Relaxed structures from a DFT study of an ordered monolayer of the phosphonic acid C8H19O3P (R-PO(OH)2 → RPO3H* + ½ H2, R = octyl) on bare TiN(100)

They can include metastable forms, forms that only their symmetry keeps from distorting, and reference structures, such as a clean host or a free molecule. Many lattices were held, and may come from another functional. Learned potentials proposed many of the starting structures, and made any amorphous part.

A slab (16 C, 36 H, 20 N, 6 O, 2 P and 20 Ti atoms), relaxed in rev-vdW-DF2 with the first 20 atoms held:
100
Lattice="5.7992 3.3138 0 -3.3138 5.7992 0 0 0 42" pbc="T T F"
N 0 0 1
Ti -0.414 2.071 1
N 1.657 2.485 1
Ti 3.728 2.9 1
N -0.828 4.142 1
Ti 1.243 4.556 1
N 3.314 4.971 1
Ti -1.243 6.213 1
N 0.828 6.628 1
Ti 2.9 7.042 1
Ti 0 0 3.112
N -0.414 2.071 3.112
Ti 1.657 2.485 3.112
N 3.728 2.9 3.112
Ti -0.828 4.142 3.112
N 1.243 4.557 3.112
Ti 3.314 4.971 3.112
N -1.243 6.213 3.112
Ti 0.828 6.628 3.112
N 2.9 7.042 3.112
Ti -0.413 2.073 5.237
Ti 3.734 2.928 5.237
Ti 1.235 4.531 5.222
Ti -1.267 6.218 5.235
N 0.827 6.63 5.24
Ti 2.925 7.035 5.223
N 1.661 2.481 5.262
N 5.796 3.312 5.26
N -0.826 4.146 5.26
N 3.311 4.974 5.263
Ti 0.825 6.625 7.218
N 3.745 2.892 7.34
N 1.222 4.567 7.296
N -1.226 6.229 7.334
N 2.886 7.03 7.298
N -0.415 2.068 7.35
Ti 1.658 2.499 7.379
Ti -0.828 4.13 7.396
Ti 3.311 4.978 7.389
Ti -3.302 5.797 7.369
O -0.962 4.197 9.413
O 3.02 4.943 9.412
O 1.79 2.663 9.465
O -3.131 5.598 9.459
P 2.599 3.734 10.25
P -1.901 5.064 10.25
H 2.047 1.343 10.291
H 4.7 3.081 10.267
O -1.116 6.296 10.848
O 3.867 3.031 10.869
H 2.507 6.805 11.223
H 0.883 4.941 11.356
C 1.672 4.247 11.695
C 3.296 7.441 11.659
H 0.307 2.582 11.935
H -1.698 3.442 11.972
H 2.38 4.83 12.309
C 1.072 3.111 12.533
H 5.54 3.358 12.492
H 1.844 2.359 12.778
C 2.74 8.249 12.846
H 0.967 7.039 12.959
H -2.226 5.279 13.485
H -0.162 4.555 13.563
C 1.753 7.399 13.65
C 0.46 3.675 13.817
H -1.186 2.276 13.964
H 2.27 6.496 14.03
H 3.852 3.205 14.45
H 1.272 4.066 14.461
C -0.384 2.682 14.613
C 1.082 8.114 14.822
H 0.233 1.812 14.906
H -0.669 6.849 14.862
H -1.575 4.225 15.542
H 1.849 8.495 15.525
C 0.115 7.19 15.567
C -1.01 3.325 15.853
H 0.658 6.274 15.873
H 3.072 5.329 15.973
H 2.213 2.923 16.504
H -0.203 3.695 16.516
C 3.862 5.72 16.645
H 1.031 0.724 16.798
C 2.767 2.01 16.797
H 4.423 4.833 16.999
C 1.819 1.042 17.507
H 3.549 2.345 17.508
H 2.655 7.307 17.478
H -0.941 5.922 17.771
C 3.203 6.417 17.838
H 1.447 5.128 17.958
H 0.602 2.54 18.532
H -1.81 3.484 18.517
C 2.251 5.506 18.612
C 1.173 1.626 18.763
H 2.782 4.63 19.02
H 0.481 0.907 19.232
H 1.937 1.893 19.513
H 1.776 6.035 19.454

A slab (16 C, 36 H, 20 N, 6 O, 2 P and 20 Ti atoms), relaxed in rev-vdW-DF2 with the first 20 atoms held:
100
Lattice="0 10.77 0 -4.1423 -0.8285 0 0 0 42" pbc="T T F"
Ti -2.071 -0.414 1
N 0 0 1
N -2.485 1.657 1
Ti -0.414 2.071 1
Ti -2.9 3.728 1
N -0.828 4.142 1
N -3.314 5.799 1
Ti -1.243 6.213 1
Ti -3.728 7.87 1
N -1.657 8.285 1
N -2.071 -0.414 3.112
Ti 0 0 3.112
Ti -2.485 1.657 3.112
N -0.414 2.071 3.112
N -2.9 3.728 3.112
Ti -0.828 4.142 3.112
Ti -3.314 5.799 3.112
N -1.243 6.214 3.112
N -3.728 7.87 3.112
Ti -1.657 8.285 3.112
N -2.486 1.656 5.231
Ti -0.416 2.074 5.219
Ti -2.909 3.751 5.216
Ti -3.725 7.862 5.244
N -4.137 9.938 5.245
Ti -2.06 10.332 5.222
N -0.834 4.147 5.253
N -3.315 5.804 5.271
Ti -1.245 6.22 5.253
N -1.654 8.278 5.276
Ti -2.487 1.659 7.217
Ti -4.136 -0.81 7.339
N -2.056 -0.385 7.304
N -0.413 2.07 7.326
N -2.918 3.701 7.289
N -3.729 7.865 7.326
Ti -0.829 4.117 7.37
Ti -3.314 5.79 7.39
N -1.239 6.22 7.351
Ti -1.654 8.296 7.415
O -1.058 4.061 9.381
O -1.801 8.544 9.447
O -3.957 9.953 9.406
O -3.177 5.556 9.489
H -1.079 0.136 10.186
P -2.722 9.488 10.225
P -2.004 4.891 10.257
H -0.408 6.332 10.389
O -1.966 0.024 10.703
H -3.303 3.112 11.025
O -1.165 6.015 10.99
H -3.838 7.78 11.317
C -2.662 3.839 11.556
C -3.333 8.684 11.704
H -0.943 2.533 11.781
H -4.12 9.325 12.137
H -3.334 4.449 12.183
H -1.416 7.852 12.252
C -1.631 3.111 12.423
H -2.9 1.42 12.842
C -2.283 8.301 12.752
H -1.02 3.848 12.973
H -3.323 6.467 13.157
H -1.929 9.203 13.281
C -2.319 2.167 13.412
C -2.847 7.28 13.738
H -0.63 0.866 13.758
H -3.052 2.742 14.013
H -1.005 6.209 14.061
H -3.661 7.738 14.33
C -1.358 1.448 14.356
C -1.809 6.661 14.672
H -2.664 -0.222 14.79
H -0.762 2.195 14.914
H -2.893 4.823 14.969
C -2.06 0.518 15.346
H -1.327 7.451 15.278
C -2.407 5.599 15.591
H -0.387 9.965 15.691
H -2.785 1.103 15.944
H -0.584 4.483 15.926
H -3.217 6.051 16.192
C -1.105 -0.211 16.289
C -1.4 4.93 16.526
H -2.426 8.909 16.731
H -0.498 0.529 16.84
H -2.515 3.102 16.753
H -0.924 5.697 17.165
C -1.812 9.64 17.286
C -2.031 3.852 17.405
H -0.142 8.28 17.653
H -0.224 2.682 17.777
H -2.523 10.238 17.885
H -2.845 4.303 18
C -0.86 8.896 18.222
C -1.049 3.148 18.341
H -0.275 9.597 18.839
H -1.548 2.355 18.921
H -1.41 8.225 18.901
H -0.599 3.857 19.056

A slab (16 C, 36 H, 20 N, 6 O, 2 P and 20 Ti atoms), relaxed in rev-vdW-DF2 with the first 20 atoms held:
100
Lattice="0 10.77 0 -4.1423 -0.8285 0 0 0 42" pbc="T T F"
Ti -2.071 -0.414 1
N 0 0 1
N -2.485 1.657 1
Ti -0.414 2.071 1
Ti -2.9 3.728 1
N -0.828 4.142 1
N -3.314 5.799 1
Ti -1.243 6.213 1
Ti -3.728 7.87 1
N -1.657 8.285 1
N -2.071 -0.414 3.112
Ti 0 0 3.112
Ti -2.485 1.657 3.112
N -0.414 2.071 3.112
N -2.9 3.728 3.112
Ti -0.828 4.142 3.112
Ti -3.314 5.799 3.112
N -1.243 6.214 3.112
N -3.728 7.87 3.112
Ti -1.657 8.285 3.112
N -0.001 0.001 5.231
N -2.487 1.663 5.234
Ti -0.422 2.1 5.219
Ti -2.898 3.74 5.248
Ti -3.726 7.845 5.216
Ti -2.07 10.352 5.217
N -0.827 4.15 5.285
N -3.311 5.795 5.272
Ti -1.238 6.204 5.258
N -1.658 8.278 5.252
Ti -0.003 0.001 7.221
N -2.074 -0.412 7.319
Ti -2.485 1.644 7.315
N -0.419 2.049 7.298
N -2.888 3.736 7.338
N -3.752 7.892 7.285
Ti -0.816 4.123 7.439
Ti -3.31 5.807 7.393
N -1.228 6.207 7.357
Ti -1.664 8.313 7.368
O -2.593 1.653 9.365
O -1.869 8.278 9.37
O -0.61 3.814 9.528
O -3.272 6.097 9.476
H -1.369 1.355 10.001
P -3.866 1.934 10.199
P -2.431 7.15 10.242
O -0.409 1.347 10.406
H -0.405 6.425 10.362
O -1.229 6.414 10.96
H -0.108 9.213 11.027
C -3.414 7.887 11.55
H -2.143 4.114 11.566
H -2.233 9.686 11.834
C -3.37 2.34 11.89
H -3.815 4.434 12.035
H -2.554 1.626 12.113
H -3.851 7.072 12.148
C -2.958 3.771 12.225
C -2.671 8.88 12.449
H -0.078 2.86 12.525
H -0.267 0.098 12.983
H -1.832 8.367 12.953
H -1.559 5.811 13.488
C -3.607 9.48 13.5
C -2.561 3.901 13.699
H -1.654 3.298 13.904
H -2.405 0.447 13.984
H -3.255 5.925 13.974
H -4.11 8.656 14.045
C -2.324 5.346 14.138
H -3.36 3.459 14.328
C -2.912 -0.381 14.513
H -0.542 1.571 15.041
H -2.112 9.824 15.025
H -0.971 7.419 15.436
C -3.871 0.194 15.555
C -1.912 5.476 15.604
H -0.965 4.926 15.772
H -2.683 7.479 15.876
H -2.75 1.976 16.049
H -0.225 0.189 16.087
C -1.742 6.925 16.062
H -2.669 4.979 16.243
C -3.209 1.119 16.576
H -2.376 0.588 17.07
H -0.888 2.962 17.134
H -0.388 9.005 17.387
C -1.359 7.057 17.536
C -0.038 2.467 17.636
H -0.426 6.49 17.72
H -2.106 9.085 17.842
C -1.176 8.508 17.979
H -3.126 3.486 18.127
H -0.471 1.606 18.179
H -2.135 6.572 18.157
C -3.552 2.606 18.637
H -0.89 8.579 19.041
H -2.736 2.127 19.202
H -0.155 3.798 19.363

A slab (16 C, 36 H, 20 N, 6 O, 2 P and 20 Ti atoms), relaxed in rev-vdW-DF2 with the first 20 atoms held:
100
Lattice="0 10.77 0 -4.1423 -0.8285 0 0 0 42" pbc="T T F"
Ti -2.071 -0.414 1
N 0 0 1
N -2.485 1.657 1
Ti -0.414 2.071 1
Ti -2.9 3.728 1
N -0.828 4.142 1
N -3.314 5.799 1
Ti -1.243 6.213 1
Ti -3.728 7.87 1
N -1.657 8.285 1
N -2.071 -0.414 3.112
Ti 0 0 3.112
Ti -2.485 1.657 3.112
N -0.414 2.071 3.112
N -2.9 3.728 3.112
Ti -0.828 4.142 3.112
Ti -3.314 5.799 3.112
N -1.243 6.214 3.112
N -3.728 7.87 3.112
Ti -1.657 8.285 3.112
Ti -2.077 -0.402 5.245
Ti -2.892 3.704 5.22
N -3.313 5.799 5.233
Ti -1.241 6.207 5.219
Ti -3.733 7.898 5.217
N -1.657 8.29 5.232
N -0.004 0.007 5.282
N -2.489 1.652 5.274
Ti -0.417 2.062 5.257
N -0.826 4.136 5.253
Ti -3.311 5.802 7.224
N -2.086 -0.411 7.331
N -2.889 3.754 7.293
N -1.241 6.216 7.324
N -3.714 7.853 7.293
Ti -1.652 8.275 7.309
Ti -2.495 1.659 7.398
N -0.428 2.056 7.353
Ti -0.835 4.167 7.37
Ti -0.003 10.75 7.432
O -0.647 4.173 9.371
O -1.552 8.349 9.353
O -2.662 1.87 9.494
O -0.066 10.404 9.519
H -2.555 7.598 9.97
P -0.472 9.086 10.18
P -3.836 2.533 10.257
H -1.268 1.901 10.418
O -3.442 7.205 10.351
O -0.524 2.246 11.016
H -2.44 4.222 10.964
C -3.196 3.64 11.517
H -0.928 5.597 11.502
H -2.904 -0.396 11.658
C -1.05 9.239 11.884
H -1.491 8.247 12.103
H -1.503 0.557 12.155
C -0.068 5.425 12.175
H -2.65 3.045 12.267
H -3.721 5.581 12.255
C -2.005 10.358 12.296
H -0.129 9.293 12.492
H -1.143 4.083 13.523
C -0.55 5.015 13.567
H -2.254 6.353 13.609
H -4.114 0.735 13.755
C -2.379 10.202 13.774
H -2.937 9.256 13.923
H -2.609 1.531 14.235
H -3.813 3.956 14.2
C -1.36 6.135 14.225
H -0.753 7.062 14.209
C -3.189 0.593 14.347
H -1.449 10.088 14.368
H -2.424 4.953 15.704
C -1.791 5.861 15.666
H -3.449 7.255 15.687
C -3.536 0.383 15.822
H -4.133 -0.544 15.927
H -1.085 2.563 15.892
H -1.915 7.948 16.219
H -0.897 5.633 16.277
C -2.543 7.039 16.289
H -2.602 0.202 16.391
H -3.693 2.472 16.365
C -0.152 2.374 16.459
C -2.949 6.819 17.747
H -3.583 5.915 17.817
H -0.458 9.076 17.766
C -0.49 2.138 17.932
H -1.098 1.217 18.019
H -2.173 3.524 18.035
H -2.046 6.604 18.348
C -3.689 8.017 18.342
H -3.055 8.92 18.328
H -3.699 1.11 18.491
H -0.623 4.227 18.546
C -1.234 3.309 18.572
H -3.99 7.834 19.386
H -1.488 3.106 19.624

A slab (8 C, 18 H, 12 N, 3 O, 1 P and 12 Ti atoms), relaxed in rev-vdW-DF2 with the first 12 atoms held:
54
Lattice="-3.3138 5.7992 0 -4.1423 -0.8285 0 0 0 42" pbc="T T F"
Ti -2.071 -0.414 1
N 0 0 1
Ti -4.557 1.243 1
N -2.485 1.657 1
N -4.971 3.314 1
Ti -2.9 3.728 1
N -2.071 -0.414 3.112
Ti 0 0 3.112
N -4.557 1.243 3.112
Ti -2.485 1.657 3.112
Ti -4.971 3.314 3.112
N -2.9 3.728 3.112
Ti -2.072 -0.411 5.242
Ti -4.558 1.263 5.228
Ti -2.898 3.705 5.239
N -3.314 5.798 5.245
N -2.484 1.652 5.261
N -4.974 3.319 5.26
Ti -0.001 0.002 7.239
N -4.541 1.231 7.313
N -2.916 3.742 7.338
N -2.073 -0.415 7.366
Ti -2.485 1.649 7.389
Ti -4.976 3.317 7.372
O -2.348 1.799 9.411
O -5.08 3.146 9.477
P -1.818 2.962 10.257
H -3.873 3.638 10.348
O -3.023 3.763 10.906
H -4.072 1.077 11.093
H -1.948 0.395 11.591
C -4.99 1.431 11.596
C -1.518 1.094 12.331
H -4.687 2.235 12.288
H -7.164 4.927 12.557
H -2.358 1.467 12.945
C -0.522 0.327 13.203
H -5.002 4.312 13.204
H -4.199 0.186 13.935
C -4.463 4.942 13.937
H -2.711 3.686 13.952
H -5.231 5.305 14.646
C -3.441 4.085 14.682
H -4.651 2.294 14.79
H -2.859 4.724 15.373
H -2.299 1.68 15.455
C -4.057 2.931 15.472
C -3.02 2.073 16.195
H -4.778 3.336 16.208
H -4.189 0.23 16.342
H -2.432 2.717 16.873
C -3.613 0.91 16.991
H -2.822 0.317 17.479
H -4.296 1.271 17.778

A slab (8 C, 18 H, 12 N, 3 O, 1 P and 12 Ti atoms), relaxed in rev-vdW-DF2 with the first 12 atoms held:
54
Lattice="-3.3138 5.7992 0 -4.1423 -0.8285 0 0 0 42" pbc="T T F"
Ti -2.071 -0.414 1
N 0 0 1
Ti -4.557 1.243 1
N -2.485 1.657 1
N -4.971 3.314 1
Ti -2.9 3.728 1
N -2.071 -0.414 3.112
Ti 0 0 3.112
N -4.557 1.243 3.112
Ti -2.485 1.657 3.112
Ti -4.971 3.314 3.112
N -2.9 3.728 3.112
Ti -2.073 -0.391 5.236
Ti -4.555 1.225 5.232
N -4.971 3.315 5.248
Ti -2.9 3.721 5.244
N -2.487 1.661 5.268
N -3.311 5.794 5.25
Ti -4.972 3.31 7.246
N -4.572 1.256 7.317
Ti -7.451 4.969 7.35
N -5.369 5.373 7.329
Ti -2.488 1.664 7.407
N -2.899 3.725 7.37
O -4.038 -0.666 9.423
O -2.622 1.471 9.457
H -4.301 5.369 10.15
P -3.063 0.226 10.235
O -5.168 5.104 10.658
H -5.568 1.799 11.191
H -4.15 2.799 11.499
C -3.798 0.682 11.816
C -4.702 1.917 11.866
H -4.328 -0.214 12.187
H -2.937 0.829 12.493
H -2.778 4.173 12.878
H -5.456 4.284 13.182
C -5.164 2.149 13.308
C -6.02 3.396 13.522
H -1.58 2.087 13.662
H -4.273 2.213 13.963
H -0.704 -0.139 14.631
H -3.348 -0.078 14.935
C -6.435 3.57 14.984
H -2.877 3.515 15.308
C -7.245 4.835 15.257
H -5.528 3.576 15.619
H -1.898 1.34 16.388
C -0.184 0.029 16.725
H -4.523 1.374 16.717
C -0.972 1.312 16.988
H -4.094 4.952 17.041
H -6.728 4.988 17.35
H -1.256 1.409 18.048

A slab (8 C, 18 H, 12 N, 3 O, 1 P and 12 Ti atoms), relaxed in rev-vdW-DF2 with the first 12 atoms held:
54
Lattice="-3.3138 5.7992 0 -4.1423 -0.8285 0 0 0 42" pbc="T T F"
Ti -2.071 -0.414 1
N 0 0 1
Ti -4.557 1.243 1
N -2.485 1.657 1
N -4.971 3.314 1
Ti -2.9 3.728 1
N -2.071 -0.414 3.112
Ti 0 0 3.112
N -4.557 1.243 3.112
Ti -2.485 1.657 3.112
Ti -4.971 3.314 3.112
N -2.9 3.728 3.112
N 0 0.001 5.247
Ti -4.557 1.267 5.236
Ti -2.899 3.71 5.23
Ti -5.384 5.38 5.243
N -2.482 1.652 5.254
N -4.973 3.318 5.266
Ti -3.314 5.796 7.243
N -4.54 1.23 7.332
N -2.915 3.741 7.314
Ti -2.48 1.654 7.356
Ti -4.973 3.322 7.402
N -5.384 5.384 7.368
O -2.387 1.825 9.443
O -5.111 3.145 9.439
H -3.513 1.264 10.202
P -5.587 1.933 10.245
O -4.374 1.047 10.736
H -6.792 4.577 11.353
H -3.311 3.079 11.728
C -2.239 3.319 11.776
H -5.138 4.288 11.878
C -6.186 3.988 12.062
H -1.813 2.702 12.587
H -3.808 0.596 13.115
H -2.107 0.379 13.531
C -6.566 4.345 13.5
H -3.459 4.839 13.707
C -3.131 0.041 13.79
H -5.922 3.777 14.2
H -4.068 2.44 14.86
C -3.432 0.407 15.242
H -2.347 2.281 15.221
H -4.442 0.041 15.514
C -3.348 1.908 15.514
H -2.729 -0.124 15.913
H -4.286 4.323 16.597
C -3.618 2.281 16.972
H -2.556 4.187 16.966
C -3.551 3.787 17.22
H -4.612 1.895 17.268
H -2.886 1.761 17.619
H -3.756 4.04 18.272

A slab (16 C, 36 H, 28 N, 6 O, 2 P and 28 Ti atoms), relaxed in rev-vdW-DF2 with the first 28 atoms held:
116
Lattice="-5.7992 7.4561 0 -5.7992 -3.3138 0 0 0 42" pbc="T T F"
Ti -6.214 -1.243 1
N -4.142 -0.829 1
Ti -2.071 -0.414 1
N 0 0 1
N -6.628 0.828 1
Ti -4.557 1.243 1
N -2.485 1.657 1
N -9.113 2.485 1
Ti -7.042 2.9 1
N -4.971 3.314 1
Ti -2.9 3.728 1
Ti -9.527 4.556 1
N -7.456 4.971 1
Ti -5.385 5.385 1
N -6.214 -1.243 3.112
Ti -4.142 -0.829 3.112
N -2.071 -0.414 3.112
Ti 0 0 3.112
Ti -6.628 0.828 3.112
N -4.557 1.243 3.112
Ti -2.485 1.657 3.112
Ti -9.113 2.485 3.112
N -7.042 2.9 3.112
Ti -4.971 3.314 3.112
N -2.9 3.728 3.112
N -9.527 4.557 3.112
Ti -7.456 4.971 3.112
N -5.385 5.385 3.112
Ti -6.239 -1.245 5.223
N -4.15 -0.831 5.236
Ti -2.071 -0.419 5.213
N -6.628 0.834 5.246
Ti -4.535 1.268 5.219
Ti -7.04 2.916 5.244
Ti -2.918 3.734 5.241
N -11.593 4.138 5.243
Ti -9.508 4.537 5.215
Ti -5.381 5.364 5.242
N -2.485 1.659 5.257
N -9.111 2.482 5.268
N -4.974 3.314 5.267
N -7.452 4.973 5.258
Ti -4.146 -0.832 7.217
Ti -0.008 0.002 7.232
Ti -6.627 0.815 7.233
N -2.074 -0.413 7.326
N -8.683 0.424 7.35
N -4.569 1.214 7.307
N -7.025 2.89 7.345
N -9.554 4.568 7.308
N -6.204 -1.244 7.376
Ti -2.477 1.635 7.388
Ti -9.111 2.509 7.385
Ti -4.961 3.308 7.38
Ti -7.455 4.99 7.382
N -5.384 5.395 7.368
O -2.662 1.606 9.416
O -7.703 4.986 9.398
O -8.975 2.731 9.505
O -4.807 3.05 9.497
H -8.705 1.349 10.224
P -3.537 2.549 10.242
P -8.166 3.819 10.268
H -6.084 3.13 10.363
O -8.496 0.484 10.724
H -4.589 -0.198 10.92
O -6.919 3.146 10.963
H -10.117 4.781 11.226
H -5.948 0.881 11.298
C -9.143 4.46 11.636
C -4.965 0.536 11.658
C -3.995 1.719 11.768
H -4.729 5.291 11.859
H -8.606 5.376 11.942
H -3.04 1.393 12.213
H -6.291 -1.826 12.328
H -4.412 2.489 12.441
C -9.313 3.507 12.831
C -4.727 5.891 12.787
H -5.658 6.491 12.769
H -8.399 2.902 12.947
H -7.243 -0.504 13.016
C -5.123 -0.13 13.03
C -6.311 -1.084 13.151
H -4.188 -0.663 13.289
H -6.141 3.504 13.293
H -9.384 4.119 13.748
H -5.234 0.661 13.797
H -1.814 -0.128 13.894
H -3.829 4.316 13.959
C -4.72 4.973 14.013
C -5.971 4.118 14.195
H -6.857 4.778 14.277
C -6.33 -1.804 14.501
H -5.405 -2.401 14.607
C -1.737 0.6 14.727
H -2.667 1.201 14.694
H -7.223 1.673 14.721
H -4.576 5.592 14.922
H -6.294 -1.051 15.312
H -4.975 2.594 15.366
C -5.89 3.22 15.43
H -8.766 5.635 15.49
C -7.106 2.312 15.617
H -8.019 2.933 15.666
C -1.671 -0.159 16.053
H -6.541 6.696 16.078
C -2.878 -1.065 16.288
H -3.816 -0.485 16.295
H -5.759 3.848 16.334
H -6.114 0.803 16.843
H -1.585 0.57 16.88
C -7.017 1.437 16.865
H -7.892 0.772 16.957
H -2.806 -1.602 17.247
H -6.965 2.053 17.778

A slab (16 C, 36 H, 28 N, 6 O, 2 P and 28 Ti atoms), relaxed in rev-vdW-DF2 with the first 28 atoms held:
116
Lattice="-5.7992 7.4561 0 -5.7992 -3.3138 0 0 0 42" pbc="T T F"
Ti -6.214 -1.243 1
N -4.142 -0.829 1
Ti -2.071 -0.414 1
N 0 0 1
N -6.628 0.828 1
Ti -4.557 1.243 1
N -2.485 1.657 1
N -9.113 2.485 1
Ti -7.042 2.9 1
N -4.971 3.314 1
Ti -2.9 3.728 1
Ti -9.527 4.556 1
N -7.456 4.971 1
Ti -5.385 5.385 1
N -6.214 -1.243 3.112
Ti -4.142 -0.829 3.112
N -2.071 -0.414 3.112
Ti 0 0 3.112
Ti -6.628 0.828 3.112
N -4.557 1.243 3.112
Ti -2.485 1.657 3.112
Ti -9.113 2.485 3.112
N -7.042 2.9 3.112
Ti -4.971 3.314 3.112
N -2.9 3.728 3.112
N -9.527 4.557 3.112
Ti -7.456 4.971 3.112
N -5.385 5.385 3.112
Ti -6.209 -1.242 5.237
Ti -2.094 -0.415 5.241
N -6.629 0.83 5.246
Ti -4.538 1.239 5.237
N -9.113 2.486 5.236
Ti -7.02 2.916 5.223
Ti -2.919 3.705 5.219
Ti -9.509 4.58 5.216
Ti -5.406 5.37 5.223
N -5.8 7.454 5.247
N -4.148 -0.827 5.27
N -2.479 1.655 5.261
N -4.97 3.31 5.255
N -7.457 4.974 5.257
Ti -0.003 0.001 7.236
Ti -6.619 0.828 7.237
Ti -9.109 2.483 7.213
N -2.057 -0.4 7.339
N -8.688 0.437 7.32
N -4.567 1.231 7.337
N -9.54 4.53 7.309
N -6.212 -1.242 7.372
Ti -4.142 -0.841 7.413
Ti -2.493 1.679 7.359
N -7.049 2.884 7.353
Ti -4.985 3.328 7.37
Ti -7.445 4.952 7.386
N -5.376 5.4 7.351
O -4.843 3.288 9.432
O -7.597 4.97 9.407
O -3.944 -1.035 9.458
O -2.65 1.884 9.527
P -2.68 -1.511 10.191
H -2.111 0.611 10.229
P -3.623 2.849 10.222
O -8.506 0.824 10.593
O -1.816 -0.263 10.668
H -9.034 1.634 10.748
H -9.822 3.4 10.723
H -5.948 1.232 10.946
H -4.642 0.13 11.344
H -5.185 -2.93 11.394
C -10.012 4.051 11.604
C -5.175 1.021 11.705
C -8.916 5.111 11.725
C -4.194 2.197 11.803
H -7.978 4.656 12.085
H -5.619 4.979 12.189
H -6.91 -0.995 12.283
H -4.676 3.055 12.307
H -3.312 1.926 12.406
H -3.407 -1.582 12.468
C -10.086 3.231 12.896
H -9.174 2.608 12.993
C -5.53 5.674 13.048
H -6.425 6.319 12.997
C -5.849 0.733 13.053
C -6.364 -0.7 13.199
H -6.694 1.434 13.19
H -5.505 -1.393 13.272
H -2.322 0.554 13.787
H -6.98 3.404 13.834
H -10.047 3.932 13.754
H -5.144 0.942 13.88
H -8.165 -0.244 14.296
C -7.261 -0.872 14.425
H -4.646 4.215 14.389
C -5.515 4.904 14.37
C -1.89 1.001 14.705
C -6.791 4.118 14.657
H -7.653 4.81 14.66
H -0.997 0.389 14.944
H -3.849 -0.957 15.191
H -5.341 5.62 15.197
H -6.742 -0.468 15.318
H -8.297 1.9 15.504
H -3.767 1.55 15.614
C -2.904 0.898 15.846
H -5.911 2.633 15.957
C -6.746 3.357 15.982
C -3.394 -0.527 16.101
C -8.052 2.628 16.294
H -2.562 -1.186 16.399
H -8.894 3.337 16.362
H -2.456 1.31 16.769
H -6.509 4.066 16.798
H -4.151 -0.56 16.9
H -7.997 2.079 17.247

A slab (16 C, 36 H, 28 N, 6 O, 2 P and 28 Ti atoms), relaxed in rev-vdW-DF2 with the first 28 atoms held:
116
Lattice="-5.7992 7.4561 0 -5.7992 -3.3138 0 0 0 42" pbc="T T F"
Ti -6.214 -1.243 1
N -4.142 -0.829 1
Ti -2.071 -0.414 1
N 0 0 1
N -6.628 0.828 1
Ti -4.557 1.243 1
N -2.485 1.657 1
N -9.113 2.485 1
Ti -7.042 2.9 1
N -4.971 3.314 1
Ti -2.9 3.728 1
Ti -9.527 4.556 1
N -7.456 4.971 1
Ti -5.385 5.385 1
N -6.214 -1.243 3.112
Ti -4.142 -0.829 3.112
N -2.071 -0.414 3.112
Ti 0 0 3.112
Ti -6.628 0.828 3.112
N -4.557 1.243 3.112
Ti -2.485 1.657 3.112
Ti -9.113 2.485 3.112
N -7.042 2.9 3.112
Ti -4.971 3.314 3.112
N -2.9 3.728 3.112
N -9.527 4.557 3.112
Ti -7.456 4.971 3.112
N -5.385 5.385 3.112
Ti -6.236 -1.252 5.225
N -4.146 -0.828 5.234
Ti -2.062 -0.416 5.233
N -6.628 0.832 5.245
Ti -4.535 1.268 5.218
N -9.111 2.479 5.241
Ti -7.034 2.917 5.241
Ti -2.922 3.725 5.23
Ti -9.513 4.54 5.207
N -2.483 1.656 5.258
N -4.976 3.315 5.275
N -11.593 4.138 5.252
N -7.454 4.974 5.277
Ti -5.391 5.369 5.251
Ti -4.143 -0.821 7.217
Ti -6.621 0.822 7.23
Ti -5.791 -3.298 7.275
N -8.683 0.424 7.332
N -4.569 1.218 7.318
Ti -9.11 2.471 7.315
N -9.532 4.56 7.251
N -6.201 -1.233 7.358
N -2.071 -0.412 7.358
Ti -2.477 1.643 7.389
N -7.034 2.891 7.357
Ti -4.984 3.307 7.424
Ti -7.471 4.986 7.389
N -5.4 5.389 7.375
O -2.625 1.667 9.429
O -9.125 2.659 9.405
O -4.781 3.116 9.483
O -8.074 5.003 9.582
O -4.859 -2.753 9.67
P -9.169 4.061 10.031
H -8.684 1.4 10.201
P -3.528 2.623 10.22
H -5.534 -2.904 10.366
O -8.468 0.555 10.728
H -4.806 0.014 10.794
H -4.959 5.554 11.285
H -6.014 1.149 11.41
C -5.033 0.695 11.636
C -3.962 1.782 11.751
C -9.282 3.761 11.811
H -3.017 1.347 12.121
C -10.544 2.924 12.127
H -8.369 3.197 12.073
H -6.389 -1.677 12.192
H -5.625 6.906 12.217
H -9.253 4.712 12.369
H -4.27 2.545 12.484
H -6.013 3.897 12.689
C -5.099 -0.101 12.943
C -6.306 -1.023 13.084
H -4.166 -0.688 13.052
H -7.229 -0.413 13.081
H -3.732 4.761 13.32
C -4.634 5.396 13.398
C -5.864 4.509 13.6
H -1.789 -0.126 13.722
H -6.769 5.142 13.683
H -5.098 0.606 13.796
H -7.054 2.036 14.056
H -5.322 -2.497 14.326
H -10.283 2.731 14.282
C -6.236 -1.871 14.355
C -1.651 0.549 14.59
H -2.567 1.17 14.634
H -4.832 3.002 14.76
C -5.764 3.597 14.822
C -6.953 2.65 14.974
H -7.888 3.239 15.049
H -6.107 -1.201 15.227
H -8.691 5.569 15.25
H -8.178 0.177 15.437
H -5.666 4.213 15.737
H -6.423 6.562 15.829
C -1.546 -0.284 15.868
C -2.756 -1.19 16.094
H -5.91 1.132 16.104
H -3.683 -0.599 16.181
C -6.839 1.727 16.188
C -8.04 0.794 16.34
H -8.969 1.368 16.489
H -1.424 0.396 16.731
H -8.451 5.665 17.011
H -6.725 2.34 17.101
H -7.925 0.113 17.198
